Relaxed structures: P63/mcm Ti5Si3(0001) on Pbca ZnSb(001)

2 cells of Ti5Si3(0001) on 2 of ZnSb(001), with [11-20] along [010]; the film is strained by +3.4% and −3.9% in the plane and +0.2% along its normal. The learned potential PET-MAD placed the film on the substrate, for up to three pairs of terminations. DFT then relaxed up to 6 Å on each side of the interface, with the rest of the substrate held and the rest of the film rigid, and the same atoms of each slab alone.

The interface (48 Sb, 30 Si, 50 Ti and 48 Zn atoms), relaxed in r2SCAN+rVV10:
176
Lattice="0 7.6915 0 -12.3881 0 0 0 0 48" pbc="T T F"
Sb -7.065 0.52 6.556
Sb -0.871 0.52 6.556
Sb -8.43 4.362 6.552
Sb -2.236 4.362 6.552
Zn -6.415 2.819 7.517
Zn -0.221 2.819 7.517
Zn -9.089 6.662 7.495
Zn -2.895 6.662 7.495
Sb -10.177 3.234 8.461
Sb -3.983 3.234 8.461
Sb -11.513 7.08 8.462
Sb -5.319 7.08 8.462
Zn -8.661 1.141 8.726
Zn -2.467 1.141 8.726
Zn -6.857 5.002 8.729
Zn -0.663 5.002 8.729
Zn -12.083 0.861 10.569
Zn -5.889 0.861 10.569
Zn -9.598 4.704 10.568
Zn -3.404 4.704 10.568
Sb -7.122 3.227 10.728
Sb -0.928 3.227 10.728
Sb -8.363 7.071 10.726
Sb -2.169 7.071 10.726
Sb -10.172 0.639 12.492
Sb -3.978 0.639 12.492
Sb -11.507 4.485 12.492
Sb -5.313 4.485 12.492
Zn -9.05 3.038 12.63
Zn -2.856 3.038 12.63
Zn -6.435 6.884 12.63
Zn -0.241 6.884 12.63
Zn -12.147 3.038 14.631
Zn -5.953 3.038 14.631
Zn -9.532 6.884 14.631
Zn -3.338 6.884 14.631
Sb -7.075 0.639 14.769
Sb -0.881 0.639 14.769
Sb -8.41 4.485 14.769
Sb -2.216 4.485 14.769
Sb -10.172 3.206 16.54
Sb -3.978 3.206 16.54
Sb -11.507 7.052 16.54
Sb -5.313 7.052 16.54
Zn -9.05 0.808 16.678
Zn -2.856 0.808 16.678
Zn -6.435 4.654 16.678
Zn -0.241 4.654 16.678
Zn -12.147 0.808 18.679
Zn -5.953 0.808 18.679
Zn -9.532 4.654 18.679
Zn -3.338 4.654 18.679
Sb -7.075 3.206 18.817
Sb -0.881 3.206 18.817
Sb -8.41 7.052 18.817
Sb -2.216 7.052 18.817
Sb -10.172 0.639 20.589
Sb -3.978 0.639 20.589
Sb -11.507 4.485 20.589
Sb -5.313 4.485 20.589
Zn -9.05 3.038 20.727
Zn -2.856 3.038 20.727
Zn -6.435 6.884 20.727
Zn -0.241 6.884 20.727
Zn -12.147 3.038 22.728
Zn -5.953 3.038 22.728
Zn -9.532 6.884 22.728
Zn -3.338 6.884 22.728
Sb -7.075 0.639 22.866
Sb -0.881 0.639 22.866
Sb -8.41 4.485 22.866
Sb -2.216 4.485 22.866
Sb -5.256 6.958 24.512
Sb -10.214 3.225 24.627
Sb -3.986 3.176 24.62
Zn -0.192 4.766 24.716
Sb -11.479 7.137 24.69
Zn -9.063 0.857 24.776
Zn -6.406 4.626 24.769
Zn -2.832 0.758 24.901
Zn -6.073 0.721 26.421
Zn -0.362 1.027 26.392
Zn -9.097 4.726 26.439
Sb -6.984 3.148 26.94
Zn -3.535 4.477 26.905
Sb -1.024 3.611 26.957
Sb -8.397 7.193 26.958
Sb -2.345 7.033 27.192
Sb -4.436 1.634 28.332
Zn -8.735 1.712 28.542
Zn -1.617 1.484 28.807
Sb -11.316 1.017 28.873
Sb -9.903 4.356 28.981
Sb -5.073 5.358 28.991
Zn -6.452 7.662 29.024
Zn -0.096 3.922 29.311
Ti -7.008 3.313 29.745
Ti -2.97 3.523 29.666
Ti -0.842 6.759 29.737
Ti -9.192 6.939 29.747
Si -2.6 0.79 31.076
Si -7.537 0.88 31.074
Ti -9.785 2.272 31.143
Ti -5.05 1.379 31.196
Si -11.237 0.01 31.295
Ti -0.394 2.129 31.342
Si -5.017 3.979 31.311
Si -1.31 4.683 31.275
Si -8.668 4.753 31.313
Ti -11.21 5.114 31.387
Ti -3.531 6.094 31.391
Ti -6.495 6.151 31.378
Ti -7.127 3.106 32.407
Ti -2.933 3.1 32.402
Ti -9.109 7.02 32.428
Ti -0.972 6.984 32.442
Ti -6.539 0.201 33.718
Ti -3.553 0.18 33.728
Ti -11.251 1.111 33.743
Si -8.8 1.62 33.709
Si -5.037 2.287 33.701
Si -1.309 1.593 33.794
Ti -0.341 4.031 33.757
Ti -9.742 4.056 33.752
Ti -5.04 4.948 33.781
Si -7.499 5.439 33.751
Si -2.583 5.424 33.776
Si -11.235 6.152 33.767
Ti -7.129 3.13 35.013
Ti -2.966 3.132 35.028
Ti -9.14 7.007 35.024
Ti -0.941 6.986 35.034
Si -11.24 0.157 36.303
Si -7.486 0.833 36.303
Si -2.597 0.835 36.301
Ti -5.047 1.304 36.302
Ti -9.729 2.228 36.301
Ti -0.343 2.248 36.303
Si -5.046 4.003 36.303
Si -8.791 4.68 36.301
Si -1.292 4.679 36.303
Ti -11.241 5.15 36.302
Ti -6.537 6.093 36.303
Ti -3.535 6.074 36.301
Ti -7.133 3.137 37.583
Ti -2.954 3.135 37.581
Ti -9.148 6.981 37.581
Ti -0.939 6.983 37.583
Ti -6.527 0.156 38.805
Ti -3.559 0.155 38.802
Ti -11.236 1.099 38.842
Si -5.044 2.258 38.839
Ti -9.753 4.001 38.802
Ti -0.333 4.002 38.805
Ti -5.042 4.945 38.842
Si -11.238 6.104 38.839
Si -8.765 1.58 38.872
Si -1.321 1.581 38.873
Si -7.515 5.427 38.873
Si -2.571 5.426 38.872
Ti -7.063 3.137 40.275
Ti -3.023 3.136 40.274
Ti -9.217 6.981 40.274
Ti -0.869 6.982 40.275
Ti -9.77 2.26 41.21
Ti -0.316 2.263 41.212
Ti -6.51 6.109 41.212
Ti -3.576 6.106 41.21
Si -7.49 0.814 41.271
Si -2.597 0.813 41.269
Ti -5.043 1.259 41.281
Si -8.791 4.659 41.269
Si -1.296 4.66 41.271
Ti -11.237 5.104 41.281
Si -11.239 0.224 41.472
Si -5.045 4.07 41.472

The strained slab of P63/mcm Ti5Si3(0001) alone (30 Si and 50 Ti atoms), relaxed in r2SCAN+rVV10:
80
Lattice="0 7.6915 0 -12.3881 0 0 0 0 25.6" pbc="T T F"
Ti -7.105 3.111 7.003
Ti -2.969 3.115 7.003
Ti -9.163 6.959 7.003
Ti -0.911 6.956 7.003
Si -11.231 0.209 8.153
Si -7.491 0.844 8.165
Si -2.583 0.844 8.16
Si -5.037 4.055 8.153
Si -8.777 4.689 8.162
Si -1.297 4.689 8.166
Ti -5.037 1.425 8.403
Ti -11.231 5.271 8.403
Ti -9.709 2.25 8.489
Ti -0.364 2.25 8.491
Ti -6.559 6.096 8.491
Ti -3.515 6.096 8.489
Ti -7.131 3.149 9.512
Ti -2.942 3.147 9.512
Ti -9.136 6.993 9.512
Ti -0.937 6.995 9.512
Ti -6.539 0.205 10.823
Ti -3.535 0.204 10.824
Ti -11.231 1.085 10.822
Ti -9.729 4.05 10.824
Ti -0.345 4.051 10.824
Ti -5.037 4.931 10.822
Si -8.786 1.609 10.873
Si -1.287 1.61 10.877
Si -5.037 2.275 10.866
Si -7.481 5.456 10.876
Si -2.592 5.455 10.873
Si -11.231 6.121 10.866
Ti -7.126 3.152 12.111
Ti -2.949 3.153 12.112
Ti -9.143 6.998 12.112
Ti -0.932 6.997 12.111
Si -11.234 0.167 13.401
Si -7.48 0.842 13.401
Si -2.591 0.844 13.399
Ti -5.041 1.314 13.4
Ti -9.723 2.237 13.399
Ti -0.337 2.257 13.401
Si -5.04 4.012 13.401
Si -8.785 4.69 13.399
Si -1.286 4.688 13.401
Ti -11.235 5.16 13.4
Ti -6.531 6.103 13.401
Ti -3.529 6.083 13.399
Ti -7.128 3.147 14.681
Ti -2.948 3.145 14.679
Ti -9.142 6.991 14.679
Ti -0.934 6.993 14.681
Ti -6.521 0.166 15.903
Ti -3.553 0.165 15.9
Ti -11.23 1.109 15.94
Si -5.038 2.268 15.937
Ti -9.748 4.011 15.9
Ti -0.327 4.012 15.903
Ti -5.036 4.954 15.94
Si -11.232 6.113 15.937
Si -8.759 1.59 15.97
Si -1.315 1.591 15.971
Si -7.509 5.436 15.971
Si -2.565 5.436 15.97
Ti -7.058 3.146 17.372
Ti -3.017 3.145 17.372
Ti -9.211 6.991 17.372
Ti -0.864 6.992 17.372
Ti -9.764 2.269 18.308
Ti -0.31 2.273 18.31
Ti -6.504 6.118 18.31
Ti -3.57 6.115 18.308
Si -7.485 0.823 18.369
Si -2.591 0.823 18.367
Ti -5.038 1.268 18.379
Si -8.785 4.668 18.367
Si -1.29 4.669 18.369
Ti -11.232 5.114 18.379
Si -11.233 0.233 18.57
Si -5.039 4.079 18.57

The interface (48 Sb, 30 Si, 50 Ti and 48 Zn atoms), relaxed in r2SCAN+rVV10:
176
Lattice="0 7.6915 0 -12.3881 0 0 0 0 50.4" pbc="T T F"
Sb -7.065 0.52 7.363
Sb -0.871 0.52 7.363
Sb -8.43 4.362 7.359
Sb -2.236 4.362 7.359
Zn -6.415 2.819 8.324
Zn -0.221 2.819 8.324
Zn -9.089 6.662 8.302
Zn -2.895 6.662 8.302
Sb -10.177 3.234 9.268
Sb -3.983 3.234 9.268
Sb -11.513 7.08 9.269
Sb -5.319 7.08 9.269
Zn -8.661 1.141 9.533
Zn -2.467 1.141 9.533
Zn -6.857 5.002 9.536
Zn -0.663 5.002 9.536
Zn -12.083 0.861 11.376
Zn -5.889 0.861 11.376
Zn -9.598 4.704 11.375
Zn -3.404 4.704 11.375
Sb -7.122 3.227 11.534
Sb -0.928 3.227 11.534
Sb -8.363 7.071 11.533
Sb -2.169 7.071 11.533
Sb -10.172 0.639 13.298
Sb -3.978 0.639 13.298
Sb -11.507 4.485 13.298
Sb -5.313 4.485 13.298
Zn -9.05 3.038 13.436
Zn -2.856 3.038 13.436
Zn -6.435 6.884 13.436
Zn -0.241 6.884 13.436
Zn -12.147 3.038 15.437
Zn -5.953 3.038 15.437
Zn -9.532 6.884 15.437
Zn -3.338 6.884 15.437
Sb -7.075 0.639 15.575
Sb -0.881 0.639 15.575
Sb -8.41 4.485 15.575
Sb -2.216 4.485 15.575
Sb -10.172 3.206 17.347
Sb -3.978 3.206 17.347
Sb -11.507 7.052 17.347
Sb -5.313 7.052 17.347
Zn -9.05 0.808 17.485
Zn -2.856 0.808 17.485
Zn -6.435 4.654 17.485
Zn -0.241 4.654 17.485
Zn -12.147 0.808 19.486
Zn -5.953 0.808 19.486
Zn -9.532 4.654 19.486
Zn -3.338 4.654 19.486
Sb -7.075 3.206 19.624
Sb -0.881 3.206 19.624
Sb -8.41 7.052 19.624
Sb -2.216 7.052 19.624
Sb -10.172 0.639 21.395
Sb -3.978 0.639 21.395
Sb -11.507 4.485 21.395
Sb -5.313 4.485 21.395
Zn -9.05 3.038 21.534
Zn -2.856 3.038 21.534
Zn -6.435 6.884 21.534
Zn -0.241 6.884 21.534
Zn -12.147 3.038 23.534
Zn -5.953 3.038 23.534
Zn -9.532 6.884 23.534
Zn -3.338 6.884 23.534
Sb -7.075 0.639 23.672
Sb -0.881 0.639 23.672
Sb -8.41 4.485 23.672
Sb -2.216 4.485 23.672
Sb -3.976 3.161 25.441
Sb -10.2 3.268 25.429
Zn -0.184 4.805 25.411
Sb -5.271 6.977 25.42
Zn -9.057 0.9 25.491
Sb -11.503 7.172 25.482
Zn -6.456 4.578 25.637
Zn -2.805 0.746 25.776
Zn -6.004 1.033 27.225
Zn -0.118 1.059 27.424
Zn -9.504 4.79 27.459
Sb -8.25 7.112 27.536
Zn -3.267 4.536 27.568
Sb -0.781 3.64 27.674
Sb -7.206 3.263 27.905
Sb -2.171 7.342 28.469
Sb -10.336 0.706 29.011
Zn -2.335 2.445 29.429
Sb -5.12 4.677 29.364
Sb -4.653 1.217 29.53
Zn -9.595 3.253 29.462
Sb -11.174 5.363 29.556
Zn -6.514 6.794 29.598
Ti -1.733 5.07 30.137
Zn -0.295 0.921 30.287
Ti -7.995 1.311 30.274
Ti -4.061 3.295 31.584
Ti -2.594 0.362 31.659
Si -1.549 2.863 31.677
Si -3.985 5.972 31.699
Si -7.831 6.737 31.685
Ti -10.268 7.247 31.692
Si -10.181 2.19 31.758
Si -6.563 2.841 31.831
Ti -8.809 4.326 31.83
Si -0.349 6.658 31.901
Ti -5.563 0.391 31.952
Ti -11.701 4.252 31.987
Ti -6.152 5.166 32.781
Ti -12.3 1.337 32.867
Ti -1.954 5.075 32.915
Ti -8.169 1.263 32.969
Ti -2.569 2.176 34.122
Si -1.591 7.436 34.129
Si -10.264 0.443 34.235
Si -7.772 3.595 34.186
Si -4.081 4.272 34.158
Ti -8.77 6.022 34.211
Ti -4.046 6.94 34.234
Ti -5.556 2.172 34.288
Ti -10.245 3.118 34.295
Si -0.326 3.586 34.328
Ti -11.743 6.036 34.295
Si -6.514 7.426 34.307
Ti -12.369 1.268 35.511
Ti -8.184 1.29 35.529
Ti -6.146 5.117 35.49
Ti -2.009 5.148 35.503
Ti -5.57 0.391 36.799
Ti -2.568 0.371 36.798
Si -10.273 2.147 36.8
Si -6.519 2.822 36.8
Si -1.63 2.824 36.798
Ti -4.08 3.294 36.799
Ti -11.764 4.237 36.799
Ti -8.762 4.217 36.798
Si -4.079 5.992 36.8
Si -7.824 6.67 36.798
Si -0.325 6.668 36.8
Ti -10.274 7.139 36.799
Ti -12.36 1.284 38.074
Ti -8.182 1.279 38.075
Ti -6.166 5.129 38.074
Ti -1.988 5.125 38.075
Si -10.291 0.414 39.325
Ti -5.57 2.167 39.331
Si -7.805 3.599 39.339
Si -0.32 3.569 39.324
Si -4.097 4.26 39.325
Ti -11.764 6.013 39.331
Si -6.514 7.415 39.324
Si -1.611 7.445 39.339
Ti -2.574 2.181 39.361
Ti -10.26 3.081 39.361
Ti -8.768 6.027 39.361
Ti -4.066 6.927 39.361
Ti -8.196 1.274 40.62
Ti -2.002 5.12 40.62
Ti -12.328 1.287 40.767
Ti -6.134 5.133 40.767
Ti -5.54 0.418 41.678
Ti -2.588 0.374 41.706
Ti -8.783 4.22 41.706
Ti -11.734 4.264 41.678
Ti -4.049 3.279 41.751
Ti -10.244 7.125 41.751
Si -6.534 2.805 41.886
Si -1.596 2.853 41.932
Si -7.79 6.699 41.932
Si -0.34 6.651 41.886
Si -10.25 2.148 42.032
Si -4.056 5.994 42.032
Ti -8.137 1.256 43.105
Ti -1.943 5.102 43.105

The strained slab of P63/mcm Ti5Si3(0001) alone (30 Si and 50 Ti atoms), relaxed in r2SCAN+rVV10:
80
Lattice="0 7.6915 0 -12.3881 0 0 0 0 25.92" pbc="T T F"
Ti -8.145 1.273 6.623
Ti -1.95 5.119 6.623
Si -10.25 2.189 7.686
Si -4.056 6.034 7.686
Si -6.492 2.813 7.826
Si -1.627 2.831 7.769
Si -7.82 6.677 7.77
Si -0.297 6.659 7.826
Ti -4.051 3.406 7.968
Ti -10.244 7.253 7.968
Ti -5.566 0.406 8.078
Ti -2.57 0.386 8.063
Ti -8.764 4.231 8.063
Ti -11.76 4.251 8.078
Ti -12.34 1.298 8.959
Ti -6.146 5.143 8.959
Ti -8.171 1.275 9.109
Ti -1.977 5.121 9.109
Si -10.279 0.422 10.415
Ti -5.56 2.179 10.407
Ti -2.559 2.196 10.384
Ti -10.252 3.068 10.359
Si -7.789 3.607 10.406
Si -0.312 3.582 10.444
Si -4.085 4.268 10.415
Ti -11.755 6.024 10.407
Ti -8.754 6.042 10.384
Ti -4.058 6.914 10.36
Si -6.506 7.428 10.444
Si -1.595 7.452 10.406
Ti -12.352 1.295 11.678
Ti -8.176 1.299 11.669
Ti -6.158 5.141 11.678
Ti -1.982 5.145 11.669
Ti -5.561 0.404 12.961
Ti -2.56 0.384 12.959
Si -10.265 2.159 12.961
Si -6.51 2.834 12.961
Si -1.622 2.837 12.959
Ti -4.072 3.306 12.96
Ti -11.755 4.249 12.961
Ti -8.754 4.23 12.959
Si -4.071 6.005 12.961
Si -7.816 6.682 12.959
Si -0.316 6.68 12.961
Ti -10.266 7.152 12.96
Ti -12.351 1.296 14.235
Ti -8.174 1.292 14.236
Ti -6.157 5.142 14.235
Ti -1.98 5.138 14.236
Si -10.283 0.427 15.486
Ti -5.561 2.18 15.492
Ti -2.566 2.194 15.522
Ti -10.252 3.094 15.522
Si -7.797 3.611 15.501
Si -0.312 3.582 15.485
Si -4.089 4.272 15.486
Ti -11.755 6.026 15.492
Ti -8.76 6.04 15.522
Ti -4.058 6.939 15.522
Si -6.506 7.428 15.485
Si -1.603 7.457 15.501
Ti -8.188 1.287 16.781
Ti -1.994 5.132 16.781
Ti -12.32 1.299 16.928
Ti -6.126 5.145 16.928
Ti -5.532 0.431 17.84
Ti -11.726 4.276 17.84
Ti -2.58 0.387 17.867
Ti -4.041 3.292 17.913
Ti -8.774 4.233 17.867
Ti -10.235 7.137 17.913
Si -6.526 2.818 18.047
Si -0.332 6.663 18.047
Si -1.588 2.865 18.093
Si -7.782 6.711 18.093
Si -10.241 2.16 18.193
Si -4.047 6.006 18.193
Ti -8.129 1.269 19.267
Ti -1.934 5.114 19.267

The interface (48 Sb, 30 Si, 50 Ti and 48 Zn atoms), relaxed in r2SCAN+rVV10:
176
Lattice="0 7.6915 0 -12.3881 0 0 0 0 50.4" pbc="T T F"
Sb -7.065 0.52 7.321
Sb -0.871 0.52 7.321
Sb -8.43 4.362 7.317
Sb -2.236 4.362 7.317
Zn -6.415 2.819 8.282
Zn -0.221 2.819 8.282
Zn -9.089 6.662 8.26
Zn -2.895 6.662 8.26
Sb -10.177 3.234 9.226
Sb -3.983 3.234 9.226
Sb -11.513 7.08 9.227
Sb -5.319 7.08 9.227
Zn -8.661 1.141 9.491
Zn -2.467 1.141 9.491
Zn -6.857 5.002 9.494
Zn -0.663 5.002 9.494
Zn -12.083 0.861 11.334
Zn -5.889 0.861 11.334
Zn -9.598 4.704 11.333
Zn -3.404 4.704 11.333
Sb -7.122 3.227 11.493
Sb -0.928 3.227 11.493
Sb -8.363 7.071 11.491
Sb -2.169 7.071 11.491
Sb -10.172 0.639 13.257
Sb -3.978 0.639 13.257
Sb -11.507 4.485 13.257
Sb -5.313 4.485 13.257
Zn -9.05 3.038 13.395
Zn -2.856 3.038 13.395
Zn -6.435 6.884 13.395
Zn -0.241 6.884 13.395
Zn -12.147 3.038 15.396
Zn -5.953 3.038 15.396
Zn -9.532 6.884 15.396
Zn -3.338 6.884 15.396
Sb -7.075 0.639 15.534
Sb -0.881 0.639 15.534
Sb -8.41 4.485 15.534
Sb -2.216 4.485 15.534
Sb -10.172 3.206 17.305
Sb -3.978 3.206 17.305
Sb -11.507 7.052 17.305
Sb -5.313 7.052 17.305
Zn -9.05 0.808 17.444
Zn -2.856 0.808 17.444
Zn -6.435 4.654 17.444
Zn -0.241 4.654 17.444
Zn -12.147 0.808 19.444
Zn -5.953 0.808 19.444
Zn -9.532 4.654 19.444
Zn -3.338 4.654 19.444
Sb -7.075 3.206 19.582
Sb -0.881 3.206 19.582
Sb -8.41 7.052 19.582
Sb -2.216 7.052 19.582
Sb -10.172 0.639 21.354
Sb -3.978 0.639 21.354
Sb -11.507 4.485 21.354
Sb -5.313 4.485 21.354
Zn -9.05 3.038 21.492
Zn -2.856 3.038 21.492
Zn -6.435 6.884 21.492
Zn -0.241 6.884 21.492
Zn -12.147 3.038 23.493
Zn -5.953 3.038 23.493
Zn -9.532 6.884 23.493
Zn -3.338 6.884 23.493
Sb -7.075 0.639 23.631
Sb -0.881 0.639 23.631
Sb -8.41 4.485 23.631
Sb -2.216 4.485 23.631
Sb -10.171 3.182 25.375
Sb -3.971 3.237 25.421
Sb -5.314 7.028 25.375
Sb -11.514 7.082 25.421
Zn -9.039 0.791 25.55
Zn -2.873 0.832 25.523
Zn -6.447 4.637 25.55
Zn -0.224 4.677 25.524
Zn -6.187 0.726 27.441
Zn -9.302 4.572 27.441
Zn -12.187 0.953 27.473
Zn -3.3 4.798 27.473
Sb -7.034 3.2 27.718
Sb -0.909 3.33 27.738
Sb -8.453 7.045 27.717
Sb -2.191 7.176 27.738
Sb -4.2 0.899 29.102
Sb -11.288 4.745 29.101
Sb -10.302 0.815 29.385
Sb -5.186 4.664 29.385
Zn -2.838 3.196 29.571
Zn -0.263 7.041 29.571
Zn -8.779 3.251 29.901
Zn -6.711 7.1 29.903
Si -10.903 3.401 31.514
Si -4.586 7.247 31.515
Ti -4.591 2.291 31.609
Ti -10.899 6.136 31.608
Si -7.068 2.75 31.742
Si -8.422 6.595 31.743
Si -2.094 2.736 31.835
Si -1.007 6.581 31.835
Ti -12.256 1.254 31.887
Ti -9.358 1.368 31.873
Ti -3.234 5.1 31.887
Ti -6.132 5.214 31.873
Ti -6.668 0.447 32.743
Ti -8.822 4.293 32.743
Ti -2.63 0.468 32.831
Ti -0.47 4.313 32.831
Si -4.663 1.365 34.168
Si -8.341 2.044 34.174
Si -0.916 2.016 34.196
Ti -10.828 2.521 34.199
Ti -3.155 3.442 34.23
Ti -6.134 3.481 34.214
Si -10.827 5.211 34.169
Si -7.149 5.889 34.175
Si -2.185 5.862 34.194
Ti -4.662 6.366 34.199
Ti -12.335 7.288 34.229
Ti -9.356 7.327 34.215
Ti -6.731 0.476 35.455
Ti -2.574 0.475 35.465
Ti -8.76 4.321 35.455
Ti -0.529 4.321 35.464
Ti -12.336 1.367 36.753
Ti -9.334 1.387 36.752
Ti -4.652 2.31 36.753
Si -7.091 2.782 36.754
Si -2.202 2.78 36.752
Si -10.845 3.458 36.754
Ti -6.142 5.213 36.753
Ti -3.14 5.233 36.752
Ti -10.846 6.156 36.753
Si -8.396 6.626 36.752
Si -0.897 6.628 36.754
Si -4.651 7.303 36.754
Ti -6.737 0.475 38.032
Ti -2.561 0.477 38.031
Ti -8.755 4.323 38.031
Ti -0.543 4.321 38.032
Si -4.649 1.337 39.279
Si -8.398 2.014 39.268
Si -0.896 2.014 39.268
Ti -10.84 2.509 39.309
Ti -6.147 3.417 39.311
Ti -3.15 3.417 39.309
Si -10.843 5.183 39.279
Si -7.09 5.86 39.268
Si -2.204 5.86 39.268
Ti -4.646 6.354 39.309
Ti -12.341 7.262 39.311
Ti -9.344 7.263 39.309
Ti -6.739 0.476 40.615
Ti -2.558 0.478 40.615
Ti -8.752 4.324 40.615
Ti -0.544 4.322 40.615
Ti -12.34 1.368 41.669
Ti -9.343 1.371 41.668
Ti -4.647 2.307 41.728
Ti -6.146 5.214 41.669
Ti -3.149 5.217 41.668
Ti -10.841 6.153 41.728
Si -7.114 2.774 41.929
Si -2.181 2.773 41.929
Si -8.375 6.619 41.929
Si -0.919 6.62 41.929
Si -10.843 3.462 41.955
Si -4.649 7.307 41.955
Ti -6.737 0.503 43.119
Ti -2.564 0.503 43.12
Ti -8.758 4.348 43.12
Ti -0.543 4.349 43.119

The strained slab of P63/mcm Ti5Si3(0001) alone (30 Si and 50 Ti atoms), relaxed in r2SCAN+rVV10:
80
Lattice="0 7.6915 0 -12.3881 0 0 0 0 25.6" pbc="T T F"
Si -10.842 3.408 6.998
Si -4.649 7.254 6.998
Ti -4.649 2.271 7.179
Si -7.072 2.84 7.15
Si -2.226 2.84 7.151
Ti -10.843 6.116 7.179
Si -8.42 6.686 7.151
Si -0.878 6.686 7.151
Ti -12.345 1.387 7.3
Ti -9.34 1.387 7.3
Ti -6.151 5.233 7.3
Ti -3.146 5.233 7.3
Ti -6.691 0.519 8.204
Ti -2.606 0.519 8.204
Ti -8.8 4.365 8.204
Ti -0.497 4.364 8.204
Si -4.649 1.371 9.634
Si -8.36 2.061 9.628
Si -0.937 2.059 9.629
Si -10.843 5.217 9.634
Si -7.131 5.905 9.629
Si -2.166 5.906 9.628
Ti -10.842 2.544 9.653
Ti -6.138 3.481 9.671
Ti -3.16 3.482 9.672
Ti -4.648 6.39 9.653
Ti -12.332 7.327 9.671
Ti -9.354 7.328 9.672
Ti -6.735 0.491 10.91
Ti -2.563 0.491 10.911
Ti -8.757 4.337 10.911
Ti -0.541 4.337 10.91
Ti -12.337 1.39 12.203
Ti -9.335 1.41 12.201
Ti -4.653 2.334 12.203
Si -7.091 2.805 12.203
Si -2.203 2.803 12.202
Si -10.846 3.481 12.203
Ti -6.143 5.236 12.203
Ti -3.141 5.256 12.201
Ti -10.847 6.179 12.203
Si -8.397 6.649 12.202
Si -0.898 6.651 12.203
Si -4.652 7.327 12.203
Ti -6.737 0.499 13.482
Ti -2.562 0.5 13.48
Ti -8.756 4.346 13.48
Ti -0.543 4.344 13.482
Si -4.65 1.36 14.729
Si -8.399 2.038 14.717
Si -0.897 2.037 14.717
Si -10.844 5.206 14.729
Si -7.091 5.883 14.717
Si -2.205 5.884 14.717
Ti -10.841 2.532 14.758
Ti -6.148 3.44 14.76
Ti -3.151 3.441 14.758
Ti -4.647 6.378 14.758
Ti -12.342 7.286 14.76
Ti -9.345 7.287 14.758
Ti -6.739 0.499 16.064
Ti -2.559 0.501 16.064
Ti -8.753 4.347 16.064
Ti -0.545 4.345 16.064
Ti -12.341 1.392 17.118
Ti -9.344 1.395 17.118
Ti -6.146 5.237 17.118
Ti -3.15 5.24 17.118
Ti -4.648 2.331 17.177
Ti -10.842 6.176 17.177
Si -7.114 2.798 17.379
Si -2.182 2.797 17.378
Si -10.844 3.485 17.404
Si -8.376 6.643 17.378
Si -0.92 6.643 17.379
Si -4.65 7.331 17.404
Ti -6.738 0.526 18.568
Ti -2.565 0.526 18.569
Ti -8.759 4.372 18.569
Ti -0.544 4.372 18.568
